Relaxed point defects in CaTi5O11 (Pnma)

Each is one defect in a periodic cell, named by the atoms that it adds and removes. Nearby atoms may have rearranged, and its site needn't be the most stable one. Unless it was free, the lattice is the bulk crystal's, which may come from another functional.

O in place of one Ti atom (Ca12O133Ti59, charge -2), loosely relaxed in r2SCAN:
204
Lattice="0 0 11.3016 12.0466 0 0 0 17.7914 0" pbc="T T T"
Ti 3.276 1.365 -0.001
O 3.472 3.145 0.005
O 6.62 3.161 0.017
O 11.139 4.443 -0.001
Ca 1.46 4.515 0.009
Ti 6.872 7.534 0.008
Ti 3.269 7.685 0.048
O 5.444 14.618 0.027
O 8.505 14.675 0.04
Ti 5.206 16.404 -0.001
O 3.119 16.794 0
O 5.111 8.081 0.079
Ti 5.155 10.228 0.089
Ti 7.072 13.31 0.084
O 0.978 9.829 1.632
O 2.149 11.877 1.641
O 11.407 12.141 1.82
Ti 1.01 13.468 1.784
O 11.099 0.792 1.867
O 2.896 0.984 1.881
O 7.305 1.322 1.878
Ti 9.285 1.32 1.878
Ti 0.825 1.372 1.875
O 9.512 3.113 1.875
O 0.57 3.167 1.867
O 5.088 4.465 1.889
Ca 7.448 4.466 1.871
O 0.568 5.732 1.914
O 9.577 5.8 1.886
Ti 0.865 7.506 1.894
O 7.372 7.509 1.881
Ti 9.37 7.589 1.876
O 2.876 7.72 1.896
O 11.16 8.17 1.855
O 9.163 9.872 1.877
Ti 11.201 10.349 1.87
O 4.938 10.401 1.908
Ca 4.533 13.007 1.912
O 6.897 13.261 1.888
O 2.595 14.599 1.875
O 11.419 14.639 1.902
Ti 2.768 16.4 1.878
O 4.742 16.493 1.88
Ti 11.227 16.452 1.877
O 9.145 16.843 1.875
O 0.971 16.959 1.88
Ti 10.928 4.422 1.952
O 1.724 10.798 2.448
O 6.61 3.161 3.747
Ti 4.87 4.531 3.724
Ti 3.279 7.675 3.746
O 5.126 8.063 3.697
Ti 5.183 10.226 3.727
O 0.92 13.384 3.749
O 5.447 14.612 3.732
O 8.536 14.665 3.726
O 5.061 0.807 3.776
O 8.924 0.97 3.761
O 1.274 1.36 3.762
Ti 3.278 1.356 3.762
Ti 6.831 1.38 3.762
O 3.49 3.135 3.766
O 11.136 4.412 3.759
Ca 1.459 4.452 3.791
O 6.585 5.724 3.771
O 3.509 5.815 3.841
Ti 6.881 7.526 3.756
O 1.267 7.621 3.78
O 8.977 7.934 3.761
O 7.01 9.665 3.803
Ti 8.769 10.225 3.774
O 10.802 10.286 3.757
O 8.536 12.005 3.802
Ti 7.094 13.318 3.847
Ca 10.584 13.337 3.766
Ti 5.209 16.4 3.756
Ti 8.764 16.436 3.758
O 10.765 16.451 3.754
O 3.119 16.804 3.759
O 6.975 16.981 3.758
O 3.279 9.695 3.912
O 5.465 12.061 3.866
O 11.092 0.808 5.63
O 2.897 0.966 5.644
Ti 9.295 1.328 5.644
Ti 0.815 1.365 5.646
O 7.302 1.353 5.646
Ca 7.462 4.433 5.629
O 0.555 5.729 5.628
O 9.537 5.771 5.633
O 7.331 7.517 5.646
Ti 9.32 7.556 5.647
O 9.176 9.847 5.648
Ti 11.276 10.254 5.648
O 2.547 11.986 5.6
O 11.534 12.059 5.637
Ti 1.157 13.278 5.567
O 11.458 14.627 5.644
O 2.542 14.657 5.647
Ti 2.753 16.435 5.643
O 4.747 16.426 5.645
Ti 11.235 16.41 5.64
O 9.14 16.821 5.636
O 0.96 16.985 5.638
O 9.523 3.112 5.655
O 0.57 3.165 5.662
O 5.115 4.425 5.661
Ti 10.939 4.441 5.718
Ti 0.834 7.53 5.663
O 2.899 7.894 5.689
O 11.109 8.103 5.658
O 0.98 9.683 5.688
Ti 2.83 10.17 5.656
O 4.806 10.281 5.712
Ca 4.59 13.32 5.689
O 6.956 13.413 5.654
O 5.067 0.802 7.528
O 8.925 0.964 7.528
O 1.273 1.338 7.531
Ti 3.269 1.327 7.532
Ti 6.839 1.366 7.529
O 3.487 3.112 7.528
O 6.598 3.158 7.527
Ti 4.907 4.441 7.49
Ca 1.451 4.474 7.55
O 11.133 4.456 7.527
O 6.591 5.717 7.536
O 1.278 7.496 7.545
Ti 6.859 7.511 7.532
O 8.951 7.913 7.529
O 7.014 9.668 7.536
Ti 8.793 10.231 7.528
O 10.786 10.279 7.53
O 8.557 12.012 7.533
O 0.944 13.343 7.52
Ca 10.633 13.32 7.5
O 5.458 14.629 7.543
O 8.584 14.67 7.53
Ti 5.211 16.418 7.531
Ti 8.78 16.445 7.525
O 10.769 16.488 7.516
O 3.126 16.829 7.528
O 6.982 16.988 7.524
O 3.517 5.77 7.553
Ti 3.29 7.565 7.551
O 5.098 8.075 7.551
O 3.164 9.809 7.555
Ti 5.246 10.258 7.557
O 5.528 12.077 7.55
Ti 7.142 13.338 7.617
Ti 1.145 13.29 9.345
O 11.417 14.627 9.343
O 11.093 0.802 9.421
O 2.898 0.971 9.418
Ti 9.296 1.325 9.414
Ti 0.815 1.365 9.417
O 7.302 1.359 9.411
O 9.53 3.108 9.415
O 0.567 3.163 9.417
O 5.119 4.406 9.42
Ca 7.461 4.422 9.417
O 0.545 5.723 9.425
O 9.526 5.766 9.427
Ti 0.822 7.53 9.421
O 7.321 7.52 9.418
Ti 9.309 7.552 9.413
O 2.893 7.92 9.413
O 11.096 8.096 9.405
O 0.961 9.671 9.416
O 9.151 9.848 9.402
O 4.775 10.285 9.406
Ti 11.26 10.256 9.423
O 11.539 12.061 9.427
Ca 4.581 13.306 9.426
O 6.957 13.401 9.415
O 2.556 14.657 9.375
Ti 2.752 16.432 9.415
O 4.747 16.442 9.415
Ti 11.23 16.409 9.401
O 9.143 16.823 9.414
O 0.958 16.976 9.411
Ti 10.94 4.444 9.49
Ti 2.805 10.172 9.473
O 2.511 11.99 9.471
Ti 4.87 4.534 11.25
O 3.526 5.826 11.228
O 3.221 9.73 11.237
O 5.459 12.065 11.239
Ca 10.557 13.395 11.234
O 5.056 0.814 11.291
O 8.925 0.962 11.295
O 1.275 1.329 11.298
Ti 6.829 1.381 11.297
O 6.572 5.731 11.294
O 1.27 7.527 11.299
O 8.96 7.931 11.296
O 6.987 9.667 11.279
Ti 8.748 10.236 11.279
O 10.749 10.269 11.277
O 8.526 12.016 11.268
O 0.875 13.555 11.259
Ti 8.76 16.441 11.297
O 10.767 16.406 11.294
O 6.971 16.988 11.287

O in place of one Ti atom (Ca12O133Ti59, charge -4), loosely relaxed in r2SCAN:
204
Lattice="0 0 11.3016 12.0466 0 0 0 17.7914 0" pbc="T T T"
O 5.066 0.814 0.017
O 1.274 1.343 0
Ti 3.272 1.363 0.002
Ti 6.843 1.38 -0.001
Ca 1.431 4.537 0.03
Ti 3.252 7.701 0.038
Ti 8.752 10.185 0.001
O 8.56 11.981 0.019
O 5.574 12.064 0.024
Ca 10.633 13.317 0.024
Ti 5.162 10.248 0.085
Ti 7.151 13.279 0.071
O 2.987 12.383 1.8
O 11.079 0.832 1.881
O 2.904 1.004 1.885
O 7.292 1.339 1.878
Ti 0.802 1.38 1.885
Ti 9.298 1.361 1.878
O 9.504 3.12 1.877
O 0.576 3.174 1.888
O 5.073 4.429 1.88
Ca 7.431 4.412 1.867
O 0.458 5.715 1.887
O 9.457 5.738 1.896
O 7.252 7.535 1.88
Ti 9.268 7.536 1.882
Ti 0.825 7.619 1.881
O 2.907 7.694 1.882
O 11.009 7.978 1.859
O 0.811 9.487 1.915
O 9.093 9.814 1.881
O 5.042 10.138 1.88
Ti 11.248 10.21 1.884
O 1.949 11.396 1.856
O 11.424 12.039 1.878
Ti 1.229 13.114 1.86
O 7.009 13.467 1.88
Ca 4.705 13.674 1.913
O 11.394 14.632 1.877
O 2.447 14.777 1.889
O 4.775 16.348 1.889
Ti 11.23 16.395 1.878
Ti 2.728 16.477 1.885
O 9.142 16.8 1.88
O 0.934 17.029 1.884
Ti 10.953 4.514 1.96
Ti 4.855 4.538 3.723
Ti 3.253 7.697 3.726
Ti 5.159 10.259 3.675
O 5.541 12.081 3.723
Ca 10.638 13.322 3.722
O 5.067 0.818 3.753
O 8.926 0.976 3.764
O 1.275 1.341 3.77
Ti 3.271 1.364 3.767
Ti 6.844 1.381 3.758
O 3.461 3.146 3.768
O 6.629 3.162 3.757
O 11.109 4.408 3.78
Ca 1.436 4.544 3.776
O 6.545 5.726 3.773
O 3.526 5.826 3.836
O 1.266 7.478 3.781
Ti 6.831 7.534 3.769
O 8.91 7.904 3.77
O 5.087 8.081 3.812
Ti 8.748 10.188 3.762
O 10.746 10.203 3.776
O 8.564 11.984 3.752
O 0.934 13.349 3.774
Ti 7.152 13.279 3.85
O 8.582 14.662 3.807
Ti 5.221 16.437 3.785
Ti 8.782 16.429 3.76
O 10.773 16.472 3.773
O 3.14 16.844 3.777
O 6.989 16.994 3.767
O 3.211 9.739 3.854
O 6.977 9.666 3.858
O 5.493 14.651 3.873
O 7.297 1.34 5.648
Ti 9.293 1.316 5.642
Ti 0.819 1.372 5.647
O 0.573 3.167 5.65
Ca 7.447 4.43 5.625
O 11.081 8.074 5.648
Ti 2.786 10.177 5.615
Ti 11.239 10.253 5.638
O 2.507 11.981 5.642
O 11.496 12.048 5.646
Ti 1.144 13.308 5.615
O 11.474 14.627 5.64
O 2.578 14.654 5.643
Ti 2.762 16.433 5.647
Ti 11.242 16.412 5.643
O 9.15 16.834 5.649
O 11.097 0.809 5.656
O 2.901 0.985 5.653
O 9.505 3.102 5.661
O 5.101 4.382 5.656
Ti 10.923 4.431 5.719
O 0.525 5.718 5.666
O 9.515 5.761 5.661
Ti 0.81 7.525 5.652
O 7.304 7.496 5.659
Ti 9.291 7.547 5.651
O 2.872 7.913 5.673
O 0.943 9.664 5.662
O 9.141 9.831 5.658
O 4.759 10.38 5.683
Ca 4.604 13.208 5.653
O 6.984 13.323 5.656
O 4.75 16.502 5.663
O 0.968 16.984 5.65
O 5.065 0.816 7.54
O 8.922 0.955 7.529
O 1.273 1.347 7.537
Ti 3.269 1.338 7.536
Ti 6.839 1.365 7.53
O 3.469 3.122 7.536
O 6.611 3.159 7.528
O 11.122 4.403 7.532
Ti 4.896 4.453 7.488
O 6.551 5.716 7.526
O 3.511 5.782 7.524
O 1.259 7.492 7.534
Ti 6.835 7.516 7.53
Ti 3.264 7.582 7.533
O 8.929 7.909 7.53
O 5.077 8.093 7.529
O 6.989 9.67 7.532
O 3.143 9.796 7.533
Ti 8.784 10.219 7.534
O 10.766 10.229 7.53
Ti 5.217 10.262 7.534
O 8.568 12.003 7.549
Ca 10.639 13.344 7.523
O 0.928 13.366 7.528
O 5.466 14.624 7.526
O 8.573 14.672 7.523
Ti 5.214 16.41 7.534
Ti 8.783 16.449 7.529
O 10.775 16.446 7.528
O 3.122 16.823 7.536
O 6.982 16.985 7.527
Ca 1.434 4.466 7.551
O 5.531 12.079 7.551
Ti 7.146 13.331 7.612
O 11.095 0.808 9.403
O 2.9 0.982 9.419
O 7.297 1.336 9.408
Ti 9.291 1.315 9.418
Ti 0.818 1.369 9.424
O 9.504 3.1 9.405
O 0.568 3.166 9.426
O 5.102 4.393 9.41
Ca 7.445 4.432 9.414
O 0.526 5.717 9.414
O 9.516 5.76 9.413
Ti 0.81 7.523 9.413
O 7.304 7.491 9.4
Ti 9.292 7.544 9.412
O 2.872 7.91 9.392
O 11.082 8.072 9.406
O 0.944 9.663 9.408
O 9.144 9.827 9.407
Ti 2.786 10.177 9.45
Ti 11.241 10.251 9.425
O 4.758 10.355 9.385
O 2.51 11.983 9.416
O 11.497 12.046 9.405
Ti 1.14 13.308 9.422
O 6.983 13.368 9.413
O 11.467 14.627 9.409
O 2.573 14.656 9.419
Ti 2.761 16.433 9.424
Ti 11.24 16.41 9.417
O 4.753 16.481 9.41
O 9.149 16.829 9.408
O 0.966 16.983 9.419
Ti 10.924 4.427 9.489
Ca 4.6 13.225 9.46
Ti 4.849 4.543 11.248
O 3.516 5.826 11.216
O 3.208 9.734 11.212
O 6.983 9.658 11.205
O 5.483 14.64 11.226
O 8.924 0.976 11.295
O 3.463 3.146 11.299
O 6.631 3.159 11.292
O 11.104 4.407 11.29
O 6.547 5.724 11.289
O 1.264 7.494 11.289
Ti 6.834 7.532 11.293
O 8.908 7.898 11.291
O 5.088 8.079 11.254
O 10.753 10.206 11.286
O 0.918 13.356 11.272
O 8.592 14.661 11.26
Ti 5.22 16.43 11.29
Ti 8.782 16.425 11.299
O 10.774 16.475 11.286
O 3.141 16.842 11.295
O 6.987 16.987 11.291

O in place of one Ti atom (Ca12O133Ti59, charge -1, atomic moments summing to 0.9 μB), loosely relaxed in r2SCAN:
204
Lattice="0 0 11.3016 12.0466 0 0 0 17.7914 0" pbc="T T T"
O 3.486 3.14 0.004
O 6.614 3.16 0.018
Ti 6.865 7.533 0.008
O 1.258 7.59 0.003
Ti 3.264 7.678 0.042
O 5.446 14.617 0.034
O 8.525 14.663 0.031
O 10.77 16.412 0.005
O 3.117 16.805 0
O 5.102 8.084 0.085
Ti 5.143 10.239 0.084
Ti 7.081 13.311 0.069
O 2.244 11.812 1.714
O 1.037 9.927 1.783
Ti 0.949 13.547 1.806
O 11.097 0.789 1.872
O 2.895 0.977 1.881
O 7.304 1.317 1.88
Ti 9.271 1.319 1.88
Ti 0.832 1.373 1.878
O 9.502 3.113 1.879
O 0.564 3.165 1.875
O 5.086 4.471 1.888
Ca 7.447 4.474 1.87
O 0.577 5.715 1.894
O 9.598 5.81 1.878
Ti 0.865 7.467 1.896
O 7.388 7.51 1.88
Ti 9.375 7.588 1.877
O 2.855 7.724 1.893
O 11.184 8.215 1.85
O 9.15 9.888 1.873
Ti 11.11 10.331 1.854
O 4.933 10.401 1.901
O 11.425 12.111 1.854
Ca 4.58 13.103 1.911
O 6.924 13.264 1.879
O 2.563 14.609 1.87
O 11.449 14.642 1.887
Ti 2.769 16.42 1.878
O 4.735 16.486 1.879
Ti 11.22 16.506 1.877
O 9.146 16.846 1.877
O 0.966 16.977 1.879
Ti 10.925 4.398 1.951
O 1.747 10.874 2.51
O 6.6 3.161 3.747
Ti 4.874 4.523 3.72
Ti 3.276 7.665 3.743
O 5.118 8.069 3.696
Ti 5.179 10.238 3.715
O 0.928 13.342 3.74
O 5.451 14.615 3.717
O 8.548 14.661 3.721
O 10.771 16.431 3.748
O 5.061 0.801 3.777
O 8.925 0.963 3.763
O 1.276 1.366 3.763
Ti 3.279 1.355 3.767
Ti 6.829 1.381 3.767
O 3.493 3.135 3.767
O 11.136 4.416 3.756
Ca 1.459 4.451 3.796
O 6.588 5.726 3.767
O 3.51 5.818 3.838
Ti 6.875 7.525 3.757
O 1.263 7.6 3.778
O 8.98 7.941 3.759
O 7.003 9.665 3.794
Ti 8.756 10.222 3.794
O 10.786 10.287 3.754
O 8.537 12.004 3.811
Ti 7.104 13.321 3.841
Ca 10.581 13.331 3.791
Ti 5.209 16.406 3.758
Ti 8.764 16.435 3.763
O 3.117 16.809 3.759
O 6.977 16.978 3.763
O 3.253 9.722 3.87
O 5.473 12.069 3.853
O 11.094 0.796 5.631
O 2.898 0.963 5.645
Ti 9.297 1.324 5.647
Ti 0.814 1.367 5.648
O 7.305 1.354 5.647
Ca 7.463 4.428 5.63
O 0.552 5.728 5.631
O 9.53 5.765 5.628
O 7.327 7.521 5.642
Ti 9.316 7.549 5.649
Ti 11.268 10.252 5.645
O 2.545 11.983 5.596
O 11.523 12.059 5.642
Ti 1.158 13.279 5.577
O 6.96 13.426 5.648
O 11.484 14.623 5.638
O 2.534 14.655 5.639
Ti 2.752 16.437 5.644
O 4.746 16.414 5.643
Ti 11.241 16.41 5.644
O 9.15 16.813 5.639
O 0.961 16.986 5.638
O 9.528 3.106 5.657
O 0.565 3.165 5.665
O 5.116 4.43 5.659
Ti 10.938 4.439 5.72
Ti 0.827 7.526 5.661
O 2.896 7.91 5.678
O 11.103 8.102 5.658
O 0.974 9.688 5.657
O 9.167 9.847 5.652
Ti 2.821 10.17 5.651
O 4.792 10.268 5.694
Ca 4.593 13.33 5.678
O 5.068 0.794 7.528
O 8.927 0.955 7.53
O 1.275 1.335 7.531
Ti 3.272 1.327 7.533
Ti 6.837 1.365 7.53
O 3.489 3.111 7.529
O 6.591 3.156 7.53
Ti 4.907 4.44 7.485
O 11.13 4.462 7.529
O 6.593 5.718 7.535
O 3.512 5.771 7.544
O 1.276 7.501 7.541
Ti 6.855 7.51 7.532
Ti 3.286 7.563 7.544
O 8.945 7.911 7.53
O 5.093 8.078 7.547
O 7.01 9.671 7.53
O 3.159 9.813 7.543
Ti 8.785 10.233 7.525
Ti 5.239 10.258 7.547
O 10.783 10.268 7.525
O 8.561 12.015 7.526
O 5.526 12.073 7.534
O 0.951 13.328 7.518
Ca 10.637 13.336 7.505
O 5.457 14.625 7.539
O 8.587 14.668 7.532
Ti 5.213 16.414 7.531
Ti 8.78 16.443 7.529
O 10.777 16.458 7.523
O 3.125 16.821 7.529
O 6.984 16.982 7.524
Ca 1.448 4.475 7.551
Ti 7.144 13.339 7.606
Ti 1.155 13.277 9.343
O 11.095 0.795 9.424
O 2.9 0.968 9.417
Ti 9.297 1.32 9.415
Ti 0.815 1.366 9.414
O 7.304 1.354 9.411
O 9.53 3.103 9.41
O 0.564 3.164 9.405
O 5.115 4.42 9.421
Ca 7.459 4.418 9.416
O 0.549 5.729 9.44
O 9.521 5.762 9.434
Ti 0.818 7.529 9.421
O 7.317 7.523 9.422
Ti 9.306 7.546 9.413
O 2.891 7.924 9.41
O 11.092 8.099 9.404
O 0.959 9.681 9.396
O 9.148 9.847 9.396
O 4.775 10.279 9.399
Ti 11.259 10.253 9.405
O 11.523 12.06 9.408
Ca 4.584 13.311 9.419
O 6.955 13.402 9.407
O 11.465 14.624 9.382
O 2.541 14.655 9.396
Ti 2.751 16.433 9.416
O 4.746 16.428 9.417
Ti 11.239 16.408 9.408
O 9.151 16.814 9.417
O 0.961 16.982 9.418
Ti 10.934 4.438 9.49
Ti 2.806 10.167 9.464
O 2.526 11.986 9.451
Ti 4.869 4.537 11.248
O 3.507 5.825 11.232
O 3.211 9.747 11.237
O 8.522 12.007 11.247
O 5.456 12.071 11.24
Ca 10.561 13.347 11.222
O 5.06 0.805 11.292
O 8.925 0.959 11.297
O 1.277 1.355 11.299
Ti 3.281 1.362 11.298
Ti 6.829 1.383 11.296
O 11.138 4.426 11.3
Ca 1.459 4.467 11.3
O 6.573 5.733 11.297
O 8.962 7.944 11.298
O 6.977 9.67 11.274
Ti 8.725 10.226 11.253
O 10.75 10.285 11.278
O 0.898 13.424 11.29
Ti 5.207 16.407 11.298
Ti 8.76 16.433 11.296
O 6.975 16.979 11.288

O in place of one Ti atom (Ca12O133Ti59, charge -3, atomic moments summing to 0.8 μB), loosely relaxed in r2SCAN:
204
Lattice="0 0 11.3016 12.0466 0 0 0 17.7914 0" pbc="T T T"
O 5.068 0.806 0.022
O 1.278 1.34 0
Ti 3.275 1.367 0
Ti 6.844 1.382 0.001
Ca 1.429 4.539 0.025
O 6.549 5.727 0
Ti 3.25 7.696 0.039
Ti 8.748 10.182 0
O 8.549 11.981 0.012
O 5.519 12.084 0.044
Ti 8.781 16.423 0.001
Ti 5.159 10.256 0.082
Ti 7.15 13.276 0.058
O 2.895 12.356 1.793
O 11.086 0.809 1.882
O 2.905 0.985 1.884
O 7.301 1.345 1.881
Ti 0.806 1.388 1.883
Ti 9.3 1.357 1.881
O 9.514 3.116 1.877
O 0.575 3.178 1.886
O 5.072 4.427 1.886
Ca 7.429 4.409 1.871
O 0.459 5.734 1.884
O 9.46 5.746 1.891
Ti 9.265 7.541 1.883
Ti 0.82 7.626 1.88
O 7.254 7.554 1.882
O 2.895 7.71 1.882
O 11.009 8.008 1.872
O 0.807 9.526 1.883
O 9.095 9.819 1.88
O 5.031 10.139 1.881
Ti 11.236 10.219 1.88
O 2.024 11.386 1.917
O 11.388 12.069 1.877
Ti 1.079 13.238 1.858
O 7.002 13.461 1.875
Ca 4.731 13.696 1.905
O 11.521 14.62 1.879
O 2.427 14.762 1.898
O 4.766 16.323 1.887
Ti 11.242 16.408 1.881
Ti 2.735 16.481 1.885
O 9.153 16.792 1.881
O 0.941 17.028 1.882
Ti 10.947 4.518 1.955
O 5.069 0.808 3.747
Ti 4.857 4.538 3.728
Ti 3.251 7.692 3.724
Ti 5.156 10.261 3.679
O 5.495 12.097 3.705
O 8.929 0.966 3.766
O 1.278 1.336 3.768
Ti 3.274 1.367 3.769
Ti 6.844 1.382 3.761
O 3.464 3.145 3.775
O 6.62 3.16 3.766
O 11.11 4.418 3.775
Ca 1.433 4.541 3.773
O 6.548 5.728 3.768
O 3.52 5.828 3.832
O 1.262 7.503 3.777
Ti 6.829 7.538 3.771
O 8.908 7.917 3.773
O 5.082 8.086 3.812
O 3.204 9.76 3.843
Ti 8.747 10.184 3.763
O 10.751 10.227 3.778
O 8.553 11.982 3.751
O 0.948 13.269 3.758
Ti 7.148 13.272 3.841
Ca 10.616 13.302 3.751
O 8.578 14.654 3.802
Ti 5.221 16.44 3.787
Ti 8.781 16.423 3.761
O 10.778 16.437 3.764
O 3.139 16.84 3.773
O 6.991 16.988 3.762
O 6.974 9.674 3.859
O 5.497 14.653 3.867
Ti 9.296 1.311 5.645
Ti 0.819 1.373 5.646
O 0.571 3.166 5.645
Ca 7.448 4.433 5.631
O 11.08 8.081 5.647
Ti 2.794 10.169 5.615
Ti 11.24 10.251 5.64
Ti 1.155 13.288 5.628
O 6.978 13.31 5.649
O 11.501 14.618 5.623
O 2.562 14.651 5.625
Ti 2.759 16.435 5.646
Ti 11.247 16.403 5.644
O 9.159 16.822 5.648
O 0.969 16.98 5.649
O 11.1 0.794 5.652
O 2.901 0.977 5.653
O 7.301 1.333 5.652
O 9.512 3.096 5.659
O 5.102 4.398 5.66
Ti 10.924 4.433 5.715
O 0.529 5.724 5.662
O 9.513 5.76 5.656
Ti 0.808 7.53 5.651
O 7.305 7.5 5.659
Ti 9.291 7.546 5.652
O 2.874 7.931 5.668
O 0.946 9.675 5.66
O 9.145 9.833 5.657
O 4.763 10.368 5.681
O 2.514 11.983 5.654
O 11.498 12.056 5.657
Ca 4.606 13.226 5.657
O 4.748 16.49 5.661
O 5.066 0.808 7.539
O 8.927 0.944 7.531
O 1.275 1.349 7.536
Ti 3.271 1.341 7.536
Ti 6.838 1.366 7.533
O 3.475 3.123 7.54
O 6.604 3.157 7.533
O 11.122 4.412 7.528
Ca 1.435 4.466 7.548
Ti 4.898 4.459 7.492
O 6.558 5.719 7.531
O 3.509 5.788 7.528
O 1.264 7.508 7.534
Ti 6.837 7.52 7.532
Ti 3.265 7.588 7.532
O 8.93 7.913 7.532
O 5.079 8.097 7.53
O 6.993 9.673 7.532
O 3.152 9.798 7.532
Ti 8.786 10.216 7.533
O 10.771 10.229 7.53
Ti 5.219 10.261 7.534
O 8.577 12.003 7.542
O 5.53 12.078 7.544
O 0.939 13.356 7.528
Ca 10.635 13.352 7.521
O 5.468 14.621 7.527
O 8.568 14.666 7.523
Ti 5.215 16.409 7.533
Ti 8.783 16.443 7.531
O 10.782 16.413 7.53
O 3.118 16.81 7.535
O 6.984 16.978 7.529
Ti 7.149 13.314 7.601
O 11.1 0.793 9.412
O 2.901 0.975 9.419
O 7.301 1.329 9.411
Ti 9.296 1.311 9.419
Ti 0.818 1.371 9.422
O 9.512 3.095 9.403
O 0.568 3.165 9.424
O 5.103 4.408 9.416
Ca 7.447 4.435 9.417
O 0.528 5.723 9.411
O 9.514 5.76 9.415
Ti 0.808 7.528 9.413
O 7.305 7.498 9.405
Ti 9.291 7.545 9.413
O 2.875 7.931 9.397
O 11.081 8.08 9.411
O 0.946 9.674 9.408
O 9.146 9.83 9.407
O 4.762 10.349 9.387
Ti 11.24 10.25 9.421
O 2.519 11.984 9.405
O 11.499 12.055 9.395
Ca 4.606 13.238 9.442
Ti 1.153 13.285 9.393
O 6.98 13.343 9.411
O 11.498 14.617 9.431
O 2.557 14.65 9.439
Ti 2.758 16.434 9.423
Ti 11.246 16.402 9.42
O 4.75 16.475 9.409
O 9.159 16.819 9.413
O 0.968 16.98 9.42
Ti 10.924 4.431 9.485
Ti 2.794 10.169 9.451
O 3.513 5.83 11.226
O 6.977 9.669 11.204
O 3.2 9.761 11.225
O 5.487 14.645 11.219
O 8.928 0.964 11.298
O 3.464 3.146 11.298
O 6.624 3.158 11.292
O 11.106 4.414 11.289
Ti 4.853 4.543 11.252
O 1.262 7.506 11.289
Ti 6.83 7.538 11.296
O 8.908 7.915 11.292
O 5.082 8.085 11.257
O 10.751 10.229 11.282
O 0.935 13.271 11.295
Ca 10.613 13.3 11.295
O 8.586 14.654 11.259
Ti 5.219 16.434 11.284
O 10.779 16.438 11.299
O 3.139 16.835 11.298
O 6.989 16.982 11.298
